Relaxed crystal structures

NaCdBr3 (R-3), relaxed in r2SCAN+rVV10:
{"group": "R-3", "cell": {"a": 7.081, "c": 19.642}, "sites": [["Na", "6c", 0, 0, 0.1495], ["Cd", "6c", 0, 0, 0.3411], ["Br", "18f", 0.0117, 0.3634, 0.9194]]}

TlMgBr3 (R-3), relaxed in r2SCAN+rVV10:
{"group": "R-3", "cell": {"a": 6.985, "c": 22.449}, "sites": [["Tl", "6c", 0, 0, 0.1488], ["Mg", "6c", 0, 0, 0.3345], ["Br", "18f", 0.0011, 0.3728, 0.9321]]}

MgIrO3 (R-3), relaxed in r2SCAN+rVV10:
{"group": "R-3", "cell": {"a": 5.104, "c": 14.027}, "sites": [["Mg", "6c", 0, 0, 0.3568], ["Ir", "6c", 0, 0, 0.1585], ["O", "18f", 0.3118, 0.0072, 0.248]]}

MgIrO3 (P-1), relaxed in r2SCAN+rVV10:
{"group": "P-1", "cell": {"a": 5.433, "b": 5.565, "c": 5.634, "alpha": 56.42, "beta": 53.49, "gamma": 53.21}, "sites": [["Mg", "2i", 0.3624, 0.354, 0.3551], ["Ir", "2i", 0.1828, 0.148, 0.1489], ["O", "2i", 0.5765, 0.9441, 0.2523], ["O", "2i", 0.2311, 0.5627, 0.9365], ["O", "2i", 0.9356, 0.2438, 0.5444]]}
